Relaxed structures: Fm-3m Co2FeAl(100) on I4/mmm Ba2SnO4(001)

1 cell of Co2FeAl(100) on 1 of Ba2SnO4(001), with [01-1] along [010]; the film is strained by +3.8% and +3.8% in the plane and −4.2% along its normal. The learned potential PET-MAD placed the film on the substrate, for up to three pairs of terminations. DFT then relaxed up to 6 Å on each side of the interface, with the rest of the substrate held and the rest of the film rigid, and the same atoms of each slab alone.

The interface (5 Al, 6 Ba, 10 Co, 5 Fe, 12 O and 3 Sn atoms), relaxed in r2SCAN+rVV10:
41
Lattice="4.1438 0 0 0 4.1438 0 0 0 44.8" pbc="T T F"
O 4.139 0.004 6.526
Ba 2.072 2.072 6.623
O 2.069 0.001 8.567
Sn 4.14 0.001 8.565
O 4.142 2.074 8.568
Ba 2.067 2.071 10.51
O 4.143 0.005 10.634
O 2.072 2.072 13.13
Ba 0 0 13.255
O 2.072 0 15.201
O 0 2.072 15.201
Sn 2.072 2.072 15.201
Ba 0 0 17.147
O 2.072 2.072 17.272
O 4.141 0.017 19.779
Ba 2.07 2.088 19.898
O 2.07 0.022 21.845
Sn 4.141 0.018 21.848
O 4.142 2.089 21.838
Ba 2.07 2.101 23.771
O 4.141 0.004 23.934
Co 4.142 4.125 25.945
Co 2.076 1.636 26.374
Al 0.004 1.864 27.578
Fe 2.077 3.815 27.554
Co 2.075 1.789 28.947
Co 0.003 3.897 28.917
Fe 0.003 1.808 30.311
Al 2.074 3.869 30.308
Co 2.074 1.803 31.685
Co 0.002 3.875 31.685
Al 0.002 1.803 33.036
Fe 2.074 3.875 33.036
Co 2.074 1.803 34.388
Co 0.002 3.875 34.388
Fe 0.002 1.803 35.739
Al 2.074 3.875 35.739
Co 2.074 1.803 37.09
Co 0.002 3.875 37.09
Al 0.002 1.803 38.442
Fe 2.074 3.875 38.442

The strained slab of Fm-3m Co2FeAl(100) alone (5 Al, 10 Co and 5 Fe atoms), relaxed in r2SCAN+rVV10:
20
Lattice="4.1438 0 0 0 4.1438 0 0 0 25.6" pbc="T T F"
Co 0.042 0.028 6.544
Co 2.114 2.09 6.644
Fe 2.114 0.02 7.999
Al 0.042 2.095 8.018
Co 0.042 0.022 9.375
Co 2.114 2.093 9.39
Al 2.114 0.022 10.748
Fe 0.042 2.094 10.753
Co 0.042 0.022 12.124
Co 2.114 2.094 12.124
Fe 2.114 0.022 13.476
Al 0.042 2.094 13.476
Co 0.042 0.022 14.827
Co 2.114 2.094 14.827
Al 2.114 0.022 16.178
Fe 0.042 2.094 16.178
Co 0.042 0.022 17.53
Co 2.114 2.094 17.53
Fe 2.114 0.022 18.881
Al 0.042 2.094 18.881

The interface (5 Al, 6 Ba, 10 Co, 5 Fe, 12 O and 3 Sn atoms), relaxed in r2SCAN+rVV10:
41
Lattice="4.1438 0 0 0 4.1438 0 0 0 46.08" pbc="T T F"
O 4.139 0.004 6.834
Ba 2.072 2.072 6.931
O 2.069 0.001 8.875
Sn 4.14 0.001 8.873
O 4.142 2.074 8.876
Ba 2.067 2.071 10.818
O 4.143 0.005 10.942
O 2.072 2.072 13.438
Ba 0 0 13.563
O 2.072 0 15.509
O 0 2.072 15.509
Sn 2.072 2.072 15.509
Ba 0 0 17.456
O 2.072 2.072 17.58
O 0.01 0.001 20.092
Ba 2.08 2.072 20.201
O 2.082 0 22.144
O 0.01 2.072 22.144
Sn 0.01 0 22.168
Ba 2.08 2.073 24.037
O 0.013 0 24.236
Fe 0.019 4.14 26.908
Al 2.092 2.066 27.162
Co 0.021 2.07 28.257
Co 2.095 4.139 28.256
Al 0.024 4.142 29.707
Fe 2.095 2.07 29.776
Co 0.023 2.07 31.069
Co 2.095 4.141 31.067
Al 2.095 2.069 32.481
Fe 0.023 4.141 32.481
Co 0.023 2.069 33.833
Co 2.095 4.141 33.833
Fe 2.095 2.069 35.184
Al 0.023 4.141 35.184
Co 0.023 2.069 36.536
Co 2.095 4.141 36.536
Al 2.095 2.069 37.887
Fe 0.023 4.141 37.887
Co 0.023 2.069 39.238
Co 2.095 4.141 39.238

The strained slab of Fm-3m Co2FeAl(100) alone (5 Al, 10 Co and 5 Fe atoms), relaxed in r2SCAN+rVV10:
20
Lattice="4.1438 0 0 0 4.1438 0 0 0 25.6" pbc="T T F"
Al 2.109 2.077 6.645
Fe 0.037 0.006 6.723
Co 2.109 0.005 7.922
Co 0.037 2.078 7.923
Al 0.037 0.006 9.384
Fe 2.109 2.077 9.401
Co 2.109 0.006 10.722
Co 0.037 2.077 10.723
Fe 0.037 0.006 12.124
Al 2.109 2.078 12.124
Co 2.109 0.006 13.476
Co 0.037 2.078 13.476
Al 0.037 0.006 14.827
Fe 2.109 2.078 14.827
Co 2.109 0.006 16.178
Co 0.037 2.078 16.178
Fe 0.037 0.006 17.53
Al 2.109 2.078 17.53
Co 2.109 0.006 18.881
Co 0.037 2.078 18.881
